Relaxed point defects in CaCuSb (P63/mmc)

Each is one defect in a periodic cell, named by the atoms that it adds and removes. Nearby atoms may have rearranged, and its site needn't be the most stable one. Unless it was free, the lattice is the bulk crystal's, which may come from another functional.

One Sb vacancy (Ca16Cu16Sb15, charge -1), relaxed in r2SCAN:
47
Lattice="-6.6485 -3.8385 -8.2399 -6.6485 -3.8385 8.2399 -11.0808 3.8385 0" pbc="T T T"
Sb -8.863 -2.554 -6.163
Sb -13.284 -2.548 -6.153
Cu -15.509 -1.276 -6.179
Cu -11.071 -1.275 -6.168
Ca -15.509 -3.836 -4.095
Ca -11.084 -3.816 -4.126
Ca -6.597 -3.805 -4.09
Ca -13.309 0.028 -4.109
Ca -8.806 -0.001 -4.058
Cu -4.555 -2.54 -2.188
Cu -11.067 -6.368 -2.125
Sb -13.293 -5.114 -2.061
Sb -8.831 -5.098 -2.084
Cu -17.72 -2.587 -2.077
Cu -8.82 -2.536 -2.068
Cu -13.264 -2.56 -2
Sb -15.473 -1.302 -2.018
Sb -11.044 -1.265 -2.039
Sb -2.25 -1.284 -2.039
Cu -11.099 1.298 -2.049
Ca -6.62 -3.787 -0.066
Ca -4.568 -0.064 -0.121
Ca -19.928 -3.863 -0.014
Ca -15.527 -3.865 -0.017
Ca -11.061 -3.852 0.002
Ca -13.297 0 0.016
Ca -8.81 0.026 -0.034
Cu -8.852 -5.111 2.042
Sb -22.143 -2.551 2.031
Sb -8.862 -2.56 2.04
Sb -4.436 -2.547 2.045
Cu -13.294 -5.128 2.059
Sb -17.722 -2.556 2.059
Sb -13.289 -2.568 2.073
Cu -15.516 -1.281 2.06
Cu -11.076 -1.284 2.064
Cu -6.657 -1.273 2.058
Cu -2.217 -1.272 2.053
Sb -11.075 1.283 2.059
Ca -6.679 -3.837 4.135
Ca -13.297 0 4.101
Ca -11.204 -3.923 4.239
Sb -15.514 -1.233 6.133
Cu -8.869 -2.562 6.181
Sb -11.102 -1.309 6.158
Cu -13.343 -2.675 6.304
Ca -6.644 -3.836 8.213

One interstitial Sb atom (Ca16Cu16Sb17, charge +1), loosely relaxed in r2SCAN:
49
Lattice="-6.6485 -3.8385 -8.2399 -6.6485 -3.8385 8.2399 -11.0808 3.8385 0" pbc="T T T"
Cu -15.617 -1.505 -6.327
Sb -13.356 -2.592 -6.198
Sb -9.001 -2.6 -6.17
Cu -11.178 -1.242 -6.179
Ca -11.166 -3.866 -4.147
Ca -13.619 -0.09 -4.14
Ca -8.78 -0.146 -4.063
Ca -15.599 -3.666 -4.049
Ca -17.912 -0.119 -4.024
Cu -11.214 1.328 -2.8
Sb -11.184 -1.268 -2.158
Sb -13.402 -5.146 -2.052
Cu -13.378 -2.58 -2.114
Cu -8.999 -2.623 -2.062
Sb -20.06 -1.359 -2.118
Cu -17.854 -2.655 -2.028
Cu -22.246 -2.612 -1.915
Sb -15.649 -1.357 -1.916
Sb -6.78 -1.366 -1.916
Cu -15.69 1.169 -1.924
Sb -13.481 2.446 -1.936
Ca -0.227 -0.132 -0.21
Ca -20.014 -4.026 -0.117
Ca -11.232 -3.787 -0.114
Ca -4.49 0.07 -0.051
Ca -15.615 -3.956 -0.016
Ca -13.241 -0.101 -0.049
Ca -9.01 -0.068 0.004
Ca -17.912 -0.114 0.074
Sb -20.351 -1.515 1.759
Sb -15.47 1.295 1.828
Sb -22.731 -2.894 1.934
Cu -15.477 -1.261 1.857
Cu -6.614 -1.288 1.887
Cu -13.304 2.553 1.924
Cu -13.533 -5.106 1.955
Sb -13.335 -2.604 2.035
Cu -11.076 -1.384 2.132
Sb -11.185 1.174 2.062
Sb -17.582 -2.569 2.425
Sb -8.793 -2.441 2.53
Cu -8.444 -4.868 3.963
Ca -11.318 -4.081 4.123
Ca -13.36 -0.066 4.104
Ca -17.197 0.278 4.085
Cu -8.872 -2.705 5.433
Cu -13.357 -2.627 6.131
Sb -11.107 -1.372 6.109
Sb -15.603 -1.377 6.197

One interstitial Sb atom (Ca16Cu16Sb17, charge +3), loosely relaxed in r2SCAN:
49
Lattice="-6.6485 -3.8385 -8.2399 -6.6485 -3.8385 8.2399 -11.0808 3.8385 0" pbc="T T T"
Ca -6.694 -3.862 -8.174
Sb -13.366 -2.546 -6.17
Sb -8.92 -2.52 -6.212
Cu -11.123 -1.261 -6.24
Cu -15.527 -1.23 -5.49
Ca -12.913 -0.152 -4.181
Ca -11.125 -3.828 -4.094
Ca -6.96 -3.807 -4.131
Cu -15.326 1.057 -3.806
Sb -15.494 -1.384 -2.57
Sb -2.201 -1.256 -2.298
Cu -17.751 -2.491 -2.113
Sb -6.857 -1.121 -2.052
Cu -11.139 -6.394 -2.007
Sb -13.362 -5.148 -2.013
Sb -8.936 -5.133 -2.002
Cu -13.294 -2.571 -2.047
Cu -8.893 -2.586 -1.955
Sb -11.06 -1.296 -1.972
Cu -11.134 1.26 -1.992
Sb -4.524 -2.594 -1.336
Ca -15.557 -3.799 -0.034
Ca -11.132 -3.821 0.037
Ca -6.901 -3.902 0.131
Ca -20.009 -3.824 0.058
Ca -13.168 -0.02 0.129
Ca -8.958 0.098 0.139
Ca -4.489 0.199 0.113
Sb -11.147 -6.386 1.987
Cu -13.37 -5.085 2.049
Sb -17.736 -2.526 2.011
Sb -13.363 -2.529 2.02
Cu -6.707 -1.265 2.034
Cu -2.265 -1.26 2.05
Cu -15.547 -1.211 1.993
Sb -8.939 -2.563 2.066
Sb -4.479 -2.492 2.148
Cu -11.143 -1.245 2.1
Sb -11.108 1.328 2.145
Cu -8.923 -5.131 2.256
Ca -15.592 -3.762 4.045
Ca -6.598 -3.765 4.056
Ca -11.225 -3.672 4.079
Ca -8.893 -0.207 4.065
Ca -13.361 0.016 4.129
Cu -8.951 -2.566 6.224
Sb -15.611 -1.267 6.196
Sb -11.134 -1.221 6.202
Cu -13.361 -2.445 6.307

One interstitial Sb atom (Ca16Cu16Sb17, charge -1), loosely relaxed in r2SCAN:
49
Lattice="-6.6485 -3.8385 -8.2399 -6.6485 -3.8385 8.2399 -11.0808 3.8385 0" pbc="T T T"
Sb -8.869 -2.512 -6.272
Cu -15.568 -1.261 -6.208
Cu -11.126 -1.279 -6.15
Sb -13.347 -2.506 -6.016
Ca -17.758 -0.231 -4.226
Ca -11.062 -3.794 -4.115
Ca -13.419 0.076 -4.12
Sb -6.723 -1.235 -3.457
Sb -13.313 -5.078 -2.082
Sb -8.87 -5.065 -2.089
Cu -17.773 -2.609 -2.106
Cu -13.327 -2.499 -2.125
Cu -8.705 -2.416 -2.088
Cu -4.695 -2.417 -2.107
Sb -2.33 -1.256 -2.089
Sb -15.586 -1.23 -2.098
Sb -11.079 -1.244 -2.078
Cu -11.183 1.329 -2.071
Cu -11.084 -6.376 -2.044
Sb -6.669 -1.283 -0.716
Ca -15.537 -3.823 -0.054
Ca -11.073 -3.771 -0.052
Ca -13.416 0.062 -0.062
Ca -19.977 -3.907 -0.048
Ca -17.767 -0.249 0.065
Ca -4.261 0.143 0.087
Ca -9.113 0.15 0.058
Sb -11.093 -6.392 1.845
Sb -13.337 -2.499 1.886
Cu -8.919 -5.081 1.994
Sb -17.817 -2.563 2.035
Cu -15.578 -1.267 2.036
Cu -11.127 -1.27 1.999
Cu -6.658 -1.228 2.004
Sb -11.17 1.278 2.033
Cu -13.29 -5.077 2.055
Sb -8.876 -2.512 2.114
Cu -2.273 -1.248 2.069
Sb -4.444 -2.549 2.185
Ca -15.791 -3.662 4.013
Ca -10.937 -3.698 3.981
Ca -6.684 -3.792 4.128
Ca -13.348 -0.06 4.132
Ca -8.905 0.009 4.111
Cu -8.875 -2.512 6.134
Sb -11.161 -1.32 6.146
Cu -13.346 -2.786 6.183
Sb -15.549 -1.293 6.179
Ca -6.706 -3.804 8.196

One interstitial Sb atom (Ca16Cu16Sb17, charge -3), loosely relaxed in r2SCAN:
49
Lattice="-6.6485 -3.8385 -8.2399 -6.6485 -3.8385 8.2399 -11.0808 3.8385 0" pbc="T T T"
Cu -11.019 -1.342 -6.272
Sb -8.785 -2.595 -6.209
Sb -13.302 -2.526 -6.25
Cu -15.509 -1.01 -6.244
Sb -15.503 1.239 -4.778
Ca -11.077 -3.882 -4.207
Ca -15.513 -3.746 -4.205
Ca -8.78 -0.099 -4.192
Ca -13.087 -0.156 -4.066
Ca -17.888 -0.132 -4.047
Sb -13.327 -5.125 -2.314
Sb -19.964 -1.294 -2.193
Cu -15.547 1.233 -2.15
Cu -22.185 -2.587 -2.055
Cu -17.725 -2.557 -2.06
Cu -13.275 -2.576 -2.092
Cu -8.831 -2.572 -2.084
Sb -11.034 -1.269 -2.103
Cu -11.05 1.294 -2.147
Sb -13.308 2.511 -2.021
Sb -15.511 -1.34 -1.89
Sb -6.664 -1.271 -1.863
Ca -19.757 -3.975 -0.15
Ca -11.26 3.73 -0.167
Ca -11.082 -3.613 -0.137
Ca -15.415 -3.922 0.001
Ca -17.792 -0.067 0.011
Ca -13.312 -0.007 -0.005
Ca -4.388 -0.036 -0.02
Ca -8.898 0.093 -0.016
Sb -22.171 -2.566 0.572
Cu -6.692 -1.28 1.927
Cu -13.034 -5.282 2.034
Sb -17.78 -2.621 2.007
Sb -13.257 -2.611 2.039
Sb -8.918 -2.599 2.03
Cu -20.198 -1.443 2.014
Sb -15.548 1.24 2.01
Sb -11.056 1.331 2.004
Cu -13.332 2.518 2.004
Cu -15.528 -1.345 2.08
Cu -11.082 -1.234 2.06
Ca -17.794 -0.045 4.019
Ca -13.288 0.022 4.049
Ca -11.099 -3.634 4.188
Sb -15.483 -1.322 5.901
Cu -8.843 -2.594 6.087
Sb -11.027 -1.267 6.142
Cu -13.274 -2.571 6.15

One interstitial Sb atom (Ca16Cu16Sb17, charge -2, atomic moments summing to 0.3 μB), loosely relaxed in r2SCAN:
49
Lattice="-6.6485 -3.8385 -8.2399 -6.6485 -3.8385 8.2399 -11.0808 3.8385 0" pbc="T T T"
Cu -11.026 -1.343 -6.254
Sb -8.787 -2.585 -6.22
Sb -13.308 -2.533 -6.248
Cu -15.509 -1.025 -6.247
Sb -15.497 1.238 -4.813
Ca -11.081 -3.88 -4.201
Ca -15.508 -3.76 -4.202
Ca -8.781 -0.086 -4.191
Ca -13.074 -0.163 -4.069
Ca -17.91 -0.136 -4.048
Sb -13.327 -5.124 -2.282
Sb -19.971 -1.301 -2.185
Cu -11.059 1.292 -2.155
Cu -22.187 -2.598 -2.07
Cu -17.729 -2.559 -2.06
Cu -13.272 -2.571 -2.094
Cu -8.839 -2.573 -2.073
Sb -11.034 -1.266 -2.104
Cu -15.555 1.237 -2.143
Sb -13.319 2.511 -2.027
Sb -15.513 -1.34 -1.92
Sb -6.667 -1.273 -1.889
Ca -11.269 3.718 -0.165
Ca -19.743 -3.984 -0.14
Ca -11.081 -3.595 -0.135
Ca -15.425 -3.911 -0.002
Ca -17.784 -0.065 0
Ca -13.315 -0.01 -0.01
Ca -4.4 -0.034 -0.026
Ca -8.885 0.086 -0.02
Sb -11.083 -6.393 0.605
Cu -6.685 -1.285 1.941
Cu -13.047 -5.269 2.032
Sb -17.775 -2.612 2.011
Sb -13.26 -2.608 2.035
Sb -8.905 -2.605 2.025
Cu -20.17 -1.434 2.026
Cu -11.076 -1.232 2.042
Sb -15.542 1.24 2.013
Sb -11.049 1.328 2.01
Cu -13.332 2.519 2.006
Cu -15.528 -1.343 2.076
Ca -17.789 -0.041 4.031
Ca -13.289 0.011 4.054
Ca -11.093 -3.62 4.175
Sb -15.488 -1.326 5.921
Cu -13.275 -2.572 6.147
Cu -8.844 -2.597 6.092
Sb -11.026 -1.27 6.139

One interstitial Ca atom (Ca17Cu16Sb16, charge +2), loosely relaxed in r2SCAN:
49
Lattice="-6.6485 -3.8385 -8.2399 -6.6485 -3.8385 8.2399 -11.0808 3.8385 0" pbc="T T T"
Cu -15.508 -1.269 -6.304
Sb -13.305 -2.577 -6.124
Sb -8.843 -2.561 -6.088
Cu -11.052 -1.307 -6.098
Ca -15.488 -3.829 -4.078
Ca -11.096 -3.667 -4.102
Ca -13.304 -0.032 -4.064
Ca -8.823 -0.02 -4.076
Ca -17.71 -0.005 -4.027
Sb -13.281 -5.144 -2.117
Cu -17.714 -2.591 -2.084
Cu -13.294 -2.557 -2.058
Cu -8.867 -2.553 -2.058
Sb -19.955 -1.297 -2.117
Cu -11.094 1.305 -2.087
Sb -6.657 -1.293 -1.956
Sb -11.083 -1.228 -2.04
Cu -15.553 1.236 -2.006
Sb -13.36 2.504 -2.035
Sb -15.514 -1.307 -1.944
Ca -22.168 -2.574 -0.644
Ca -15.482 -3.868 0.034
Ca -8.862 0.012 0.032
Ca -19.569 -4.064 0.104
Ca -11.075 -3.422 0.114
Ca -17.728 -0.017 0.054
Ca -13.311 -0.014 0.09
Ca -4.43 -0.039 0.076
Ca -11.461 3.597 0.129
Cu -13.268 -5.136 1.941
Cu -19.964 -1.318 1.894
Sb -17.714 -2.58 2.119
Sb -13.294 -2.575 2.132
Sb -8.851 -2.564 2.105
Cu -15.508 -1.306 2.08
Cu -6.642 -1.293 2.069
Cu -11.062 -1.271 2.155
Sb -15.522 1.252 2.237
Sb -11.058 1.271 2.156
Cu -13.32 2.528 2.24
Sb -22.161 -2.572 2.262
Ca -17.896 -0.116 4.104
Ca -13.141 -0.115 4.144
Ca -11.101 -3.864 4.177
Cu -15.51 1.266 4.892
Cu -8.836 -2.614 6.119
Sb -15.509 -1.272 6.123
Cu -13.278 -2.582 6.163
Sb -11.02 -1.336 6.196

One interstitial Ca atom (Ca17Cu16Sb16, charge +1, atomic moments summing to 0.3 μB), relaxed in r2SCAN:
49
Lattice="-6.6485 -3.8385 -8.2399 -6.6485 -3.8385 8.2399 -11.0808 3.8385 0" pbc="T T T"
Cu -15.51 -1.268 -6.307
Sb -13.303 -2.576 -6.116
Sb -8.851 -2.551 -6.096
Cu -11.06 -1.297 -6.071
Ca -15.488 -3.827 -4.074
Ca -11.094 -3.677 -4.096
Ca -13.29 -0.032 -4.064
Ca -8.816 -0.018 -4.071
Ca -17.72 -0.003 -4.027
Sb -13.286 -5.146 -2.095
Cu -17.713 -2.582 -2.069
Cu -13.29 -2.561 -2.075
Cu -8.862 -2.555 -2.053
Sb -19.951 -1.295 -2.121
Cu -11.087 1.305 -2.079
Sb -15.506 -1.31 -1.953
Sb -11.082 -1.23 -2.036
Cu -15.541 1.231 -2.041
Sb -13.355 2.509 -2.034
Sb -6.648 -1.299 -1.945
Ca -22.17 -2.575 -0.633
Ca -15.494 -3.869 0.036
Ca -17.733 -0.024 0.045
Ca -8.861 0.01 0.036
Ca -19.571 -4.066 0.101
Ca -11.083 -3.437 0.11
Ca -13.311 -0.008 0.092
Ca -4.425 -0.027 0.078
Ca -11.461 3.616 0.126
Cu -13.263 -5.148 1.892
Cu -19.97 -1.321 1.894
Sb -17.713 -2.572 2.119
Sb -13.306 -2.586 2.127
Sb -8.854 -2.57 2.106
Cu -15.511 -1.297 2.062
Cu -6.645 -1.293 2.062
Sb -11.059 1.271 2.146
Cu -11.07 -1.277 2.164
Sb -15.52 1.256 2.233
Sb -22.163 -2.572 2.296
Cu -13.315 2.536 2.266
Ca -17.89 -0.108 4.11
Ca -13.154 -0.112 4.142
Ca -11.108 -3.864 4.171
Cu -15.519 1.26 4.903
Cu -13.265 -2.598 6.119
Cu -8.842 -2.609 6.124
Sb -15.493 -1.285 6.143
Sb -11.023 -1.327 6.184

Sb in place of one Ca atom (Ca15Cu16Sb17, charge -1), loosely relaxed in r2SCAN:
48
Lattice="-6.6485 -3.8385 -8.2399 -6.6485 -3.8385 8.2399 -11.0808 3.8385 0" pbc="T T T"
Sb -13.281 -2.57 -6.262
Cu -15.51 -1.282 -6.182
Cu -11.082 -1.259 -6.172
Sb -8.922 -2.491 -5.708
Ca -13.274 -0.143 -4.188
Ca -11.146 -3.885 -4.088
Ca -15.426 -3.833 -4.106
Ca -17.677 -0.002 -4.121
Sb -13.343 2.486 -2.532
Cu -8.873 -2.521 -2.435
Cu -17.717 -2.564 -2.057
Cu -4.467 -2.576 -2.127
Sb -13.285 -5.135 -2.007
Sb -8.845 -5.093 -2.04
Cu -13.27 -2.566 -2.01
Cu -22.134 -2.544 -2.015
Sb -15.498 -1.298 -2.013
Sb -6.642 -1.26 -2.019
Sb -11.083 -1.222 -2.031
Cu -11.064 1.375 -1.922
Sb -11.921 3.337 -0.138
Ca -19.956 -3.795 0.009
Ca -11.034 -3.841 -0.008
Ca -6.687 -3.829 -0.014
Ca -8.858 0.017 -0.025
Ca -4.301 -0.024 -0.006
Ca -13.309 0.101 -0.028
Ca -15.508 -3.894 0.057
Cu -2.219 -1.188 1.913
Sb -11.107 -6.398 2.032
Sb -17.731 -2.533 2.013
Sb -13.297 -2.532 1.984
Sb -4.409 -2.533 2.037
Cu -11.074 -1.265 1.962
Cu -6.635 -1.289 1.987
Cu -15.508 -1.247 2.016
Cu -13.339 -5.118 2.106
Sb -8.857 -2.546 2.075
Sb -11.086 1.278 2.175
Cu -8.886 -5.12 2.308
Ca -11.193 -3.759 4.04
Ca -15.529 -3.693 4.145
Ca -17.618 0.039 4.108
Ca -13.297 0.017 4.142
Cu -13.244 -2.544 6.123
Sb -15.432 -1.263 6.14
Cu -8.821 -2.63 6.24
Sb -11.019 -1.289 6.197

Sb in place of one Ca atom (Ca15Cu16Sb17, charge -3), loosely relaxed in r2SCAN:
48
Lattice="-6.6485 -3.8385 -8.2399 -6.6485 -3.8385 8.2399 -11.0808 3.8385 0" pbc="T T T"
Cu -15.639 -1.174 -6.37
Sb -13.366 -2.509 -6.27
Cu -11.121 -1.293 -6.195
Sb -8.943 -2.581 -6.111
Ca -11.092 -3.843 -4.162
Ca -8.839 -0.103 -4.158
Ca -6.759 -3.9 -4.119
Ca -13.162 -0.111 -4.038
Sb -13.353 -5.092 -2.452
Cu -15.498 1.273 -2.427
Sb -8.895 -5.129 -2.083
Cu -11.05 1.266 -2.109
Cu -22.196 -2.582 -1.964
Cu -17.762 -2.566 -1.997
Cu -13.309 -2.585 -2.029
Cu -8.868 -2.573 -2.038
Sb -15.547 -1.306 -2.028
Sb -11.087 -1.315 -1.968
Sb -6.653 -1.299 -1.999
Sb -13.285 2.548 -2.039
Ca -11.127 -4.002 0.015
Ca -15.438 -3.94 -0.02
Ca -20.131 -3.799 -0.007
Ca -17.735 -0.017 -0.002
Ca -13.347 0.005 -0.002
Ca -4.438 -0.033 -0.011
Ca -8.897 0.071 -0.032
Sb -12.329 -6.982 0.222
Cu -13.283 -5.226 1.93
Sb -17.739 -2.584 1.995
Sb -13.308 -2.642 2.011
Sb -8.9 -2.557 1.984
Sb -4.48 -2.58 2.003
Cu -2.273 -1.302 2.009
Cu -11.128 -1.299 2.073
Sb -11.143 1.247 2.086
Cu -19.924 -1.269 2.164
Cu -15.516 -1.319 2.209
Cu -6.7 -1.254 2.198
Sb -22.079 -2.523 2.721
Ca -8.975 0.071 4.046
Ca -17.763 -0.037 4.101
Ca -13.294 0.011 4.088
Ca -11.095 -3.671 4.193
Sb -15.469 -1.335 5.827
Cu -13.297 -2.577 6.175
Cu -8.865 -2.565 6.172
Sb -11.094 -1.275 6.258

Sb in place of one Ca atom (Ca15Cu16Sb17, charge -2, atomic moments summing to 0.5 μB), loosely relaxed in r2SCAN:
48
Lattice="-6.6485 -3.8385 -8.2399 -6.6485 -3.8385 8.2399 -11.0808 3.8385 0" pbc="T T T"
Sb -13.286 -2.566 -6.265
Cu -15.512 -1.279 -6.186
Cu -11.077 -1.266 -6.181
Sb -8.914 -2.504 -5.736
Ca -13.282 -0.157 -4.197
Ca -15.423 -3.871 -4.069
Ca -11.14 -3.875 -4.093
Ca -17.669 0.007 -4.116
Sb -13.375 2.507 -2.664
Cu -8.873 -2.524 -2.438
Cu -17.702 -2.584 -2.092
Cu -4.466 -2.564 -2.148
Cu -11.051 -6.374 -2.008
Sb -13.271 -5.105 -2.047
Sb -8.836 -5.094 -2.03
Cu -13.27 -2.546 -2.041
Sb -15.493 -1.283 -1.992
Sb -6.651 -1.257 -2.014
Sb -11.078 -1.207 -2.027
Cu -11.098 1.388 -1.937
Sb -12.012 3.225 -0.199
Ca -15.494 -3.906 0.045
Ca -19.958 -3.798 0.007
Ca -11.029 -3.833 -0.012
Ca -6.674 -3.82 -0.017
Ca -4.283 -0.038 0.002
Ca -8.905 0.06 -0.012
Ca -13.271 0.153 -0.025
Cu -2.203 -1.225 1.938
Sb -11.103 -6.392 2.013
Sb -17.728 -2.539 1.997
Sb -13.295 -2.524 1.969
Sb -8.845 -2.538 2.05
Cu -15.511 -1.252 2.01
Cu -11.065 -1.255 1.991
Cu -6.627 -1.279 1.979
Cu -13.335 -5.111 2.1
Sb -4.411 -2.541 2.058
Cu -8.878 -5.115 2.346
Sb -11.053 1.26 2.328
Ca -11.212 -3.736 4.026
Ca -15.538 -3.698 4.141
Ca -17.622 0.055 4.106
Ca -13.292 0.01 4.155
Sb -15.445 -1.254 6.123
Cu -13.266 -2.545 6.159
Sb -11.023 -1.318 6.245
Cu -8.789 -2.655 6.311

Ca in place of one Sb atom (Ca17Cu16Sb15, charge +1), relaxed in r2SCAN:
48
Lattice="-6.6485 -3.8385 -8.2399 -6.6485 -3.8385 8.2399 -11.0808 3.8385 0" pbc="T T T"
Ca -6.636 -3.823 -8.213
Cu -11.081 -1.255 -6.255
Sb -13.285 -2.532 -6.205
Cu -15.516 -1.282 -6.176
Sb -8.85 -2.542 -6.056
Ca -11.124 -3.853 -4.145
Ca -17.678 -0.255 -4.122
Ca -13.273 0 -4.142
Ca -6.727 -0.987 -2.757
Cu -15.539 1.253 -2.212
Sb -13.275 -5.153 -2.075
Cu -22.163 -2.601 -2.095
Cu -13.266 -2.618 -2.122
Cu -8.976 -2.636 -2.057
Sb -19.936 -1.307 -2.059
Cu -17.701 -2.62 -1.999
Sb -15.44 -1.32 -2.044
Sb -11.083 -1.27 -2.033
Cu -11.102 1.295 -1.965
Sb -13.29 2.547 -2.048
Cu -6.679 1.29 -1.29
Ca -6.581 -3.776 -0.119
Ca -15.463 -3.878 -0.01
Ca -11.144 -3.877 0.023
Ca -19.997 -3.774 0.025
Ca -4.411 -0.061 -0.015
Ca -13.312 -0.022 0.022
Ca -8.931 0.023 0.056
Cu -8.882 -5.095 1.95
Sb -17.765 -2.503 1.898
Sb -8.813 -2.536 1.932
Cu -6.626 -1.248 1.937
Cu -15.511 -1.278 2.035
Sb -15.51 1.277 2.04
Sb -11.101 1.253 2.041
Cu -11.085 -1.307 2.076
Cu -2.223 -1.269 2.075
Sb -11.101 -6.385 2.16
Sb -13.3 -2.608 2.23
Cu -13.304 -5.13 2.35
Ca -15.914 -3.666 3.975
Ca -10.7 -3.739 4.02
Ca -6.636 -3.832 4.115
Ca -8.839 -0.018 4.119
Ca -13.294 -0.036 4.161
Sb -15.493 -1.305 6.178
Sb -11.098 -1.347 6.213
Cu -8.842 -2.568 6.263

Ca in place of one Sb atom (Ca17Cu16Sb15, charge +3), relaxed in r2SCAN:
48
Lattice="-6.6485 -3.8385 -8.2399 -6.6485 -3.8385 8.2399 -11.0808 3.8385 0" pbc="T T T"
Sb -13.303 -2.573 -6.331
Cu -15.514 -1.28 -6.179
Cu -11.082 -1.297 -6.154
Sb -8.822 -2.541 -5.985
Ca -11.157 -3.879 -4.159
Ca -13.286 -0.045 -4.153
Ca -17.724 -0.246 -4.146
Cu -11.103 -6.383 -2.072
Sb -13.308 -5.124 -2.06
Cu -13.293 -2.586 -2.053
Cu -8.966 -2.62 -2.062
Sb -19.958 -1.296 -2.059
Sb -11.1 -1.282 -2.06
Ca -6.536 -1.211 -2.129
Sb -2.234 -1.234 -2.063
Cu -15.316 1.11 -2.079
Cu -11.161 1.278 -2.086
Cu -17.773 -2.624 -2.03
Sb -15.536 -1.384 -2.028
Ca -11.154 -3.887 0.037
Ca -19.983 -3.801 0.033
Ca -17.724 -0.211 0.037
Ca -13.276 -0.042 0.035
Ca -9.05 0.116 0.016
Ca -13.3 -7.617 0.073
Ca -15.466 -3.884 0.077
Ca -4.186 0.142 0.132
Cu -6.621 -1.268 1.681
Sb -4.443 -2.556 1.929
Sb -8.818 -2.529 1.866
Cu -8.887 -5.108 2.022
Cu -11.081 -1.304 2.023
Sb -17.764 -2.571 2.053
Cu -15.521 -1.288 2.061
Cu -2.229 -1.275 2.085
Sb -11.102 1.26 2.055
Sb -11.104 -6.395 2.215
Sb -13.298 -2.584 2.194
Cu -13.285 -5.111 2.464
Ca -6.663 -3.778 4.041
Ca -10.812 -3.687 3.977
Ca -8.813 -0.033 4.048
Ca -15.716 -3.721 4.076
Ca -13.318 0.033 4.085
Sb -15.612 -1.25 6.148
Cu -8.843 -2.547 6.183
Cu -13.34 -2.3 6.219
Sb -11.047 -1.314 6.185

Ca in place of one Sb atom (Ca17Cu16Sb15, charge -1, atomic moments summing to 0.8 μB), relaxed in r2SCAN:
48
Lattice="-6.6485 -3.8385 -8.2399 -6.6485 -3.8385 8.2399 -11.0808 3.8385 0" pbc="T T T"
Sb -13.312 -2.522 -6.323
Cu -11.074 -1.291 -6.303
Sb -8.801 -2.541 -6.229
Cu -15.532 -1.248 -6.109
Ca -11.116 -3.834 -4.225
Ca -13.311 0.005 -4.188
Ca -17.721 -0.009 -4.076
Ca -6.648 -0.75 -2.395
Sb -13.27 -5.179 -2.151
Sb -8.909 -5.126 -2.203
Cu -22.151 -2.674 -2.151
Cu -17.774 -2.647 -2.13
Cu -13.318 -2.61 -2.115
Sb -15.528 -1.343 -2.1
Sb -11.13 -1.313 -2.141
Cu -11.065 1.264 -2.063
Sb -13.263 2.534 -2.144
Cu -8.876 -2.543 -1.998
Cu -15.511 1.254 -2.02
Cu -6.616 1.431 -0.744
Ca -6.658 -3.801 -0.175
Ca -15.464 -3.896 -0.068
Ca -11.13 -3.88 -0.054
Ca -20.002 -3.579 -0.032
Ca -4.203 -0.079 0.038
Ca -13.281 -0.032 -0.035
Ca -9.058 -0.048 0.03
Cu -6.627 -1.257 1.795
Sb -8.82 -2.558 1.948
Sb -17.747 -2.529 1.905
Sb -11.134 -6.37 1.985
Cu -8.891 -5.116 2.019
Sb -13.282 -2.626 2.018
Cu -15.487 -1.312 1.973
Sb -15.517 1.243 1.993
Cu -11.089 -1.291 2.054
Cu -2.231 -1.272 2.13
Sb -11.096 1.288 2.076
Cu -13.285 -5.085 2.853
Ca -15.798 -3.82 3.926
Ca -10.804 -3.808 3.954
Ca -17.697 -0.024 4.05
Ca -13.313 -0.082 4.063
Ca -8.859 -0.032 4.075
Cu -8.855 -2.567 6.174
Sb -15.404 -1.437 6.159
Sb -11.159 -1.417 6.17
Ca -17.692 -0.01 8.207

Ca in place of one Sb atom (Ca17Cu16Sb15, charge -3), relaxed in r2SCAN:
48
Lattice="-6.6485 -3.8385 -8.2399 -6.6485 -3.8385 8.2399 -11.0808 3.8385 0" pbc="T T T"
Cu -11.124 -1.317 -6.423
Sb -8.84 -2.577 -6.259
Cu -15.559 -1.237 -6.093
Sb -13.344 -2.481 -5.895
Ca -9.206 -0.061 -4.317
Ca -11.084 -3.868 -4.185
Ca -13.328 0.069 -4.139
Ca -6.658 -3.74 -3.996
Ca -6.657 -0.514 -2.434
Cu -13.354 -2.632 -2.212
Cu -8.847 -2.486 -2.164
Cu -4.475 -2.475 -2.243
Sb -13.241 -5.205 -2.122
Sb -8.919 -5.142 -2.137
Cu -22.137 -2.739 -2.108
Cu -17.779 -2.679 -2.118
Sb -11.185 -1.324 -2.085
Cu -10.969 1.263 -2.096
Sb -13.152 2.514 -2.144
Sb -15.544 -1.328 -2.037
Ca -6.666 -3.62 -0.275
Cu -6.535 1.123 -0.243
Ca -15.463 -3.903 -0.065
Ca -4.089 -0.211 -0.06
Ca -11.128 -3.848 -0.04
Ca -20.004 -3.693 -0.023
Ca -9.122 -0.1 0.012
Ca -13.32 -0.024 -0.021
Ca -11.013 3.791 -0.024
Cu -6.612 -1.031 1.21
Cu -8.881 -5.08 1.9
Sb -17.752 -2.522 1.881
Cu -15.52 -1.263 1.914
Sb -11.135 -6.355 1.971
Sb -8.766 -2.504 1.989
Sb -4.508 -2.542 2.039
Sb -13.314 -2.599 2.074
Cu -11.089 -1.318 2.09
Sb -11.096 1.281 2.109
Cu -13.318 2.525 2.144
Cu -13.324 -5.088 2.716
Ca -10.769 -3.874 3.977
Ca -8.905 -0.055 4.146
Ca -17.695 -0.027 4.051
Ca -13.336 -0.046 4.083
Cu -8.825 -2.565 6.119
Sb -15.28 -1.538 6.223
Sb -11.189 -1.493 6.252
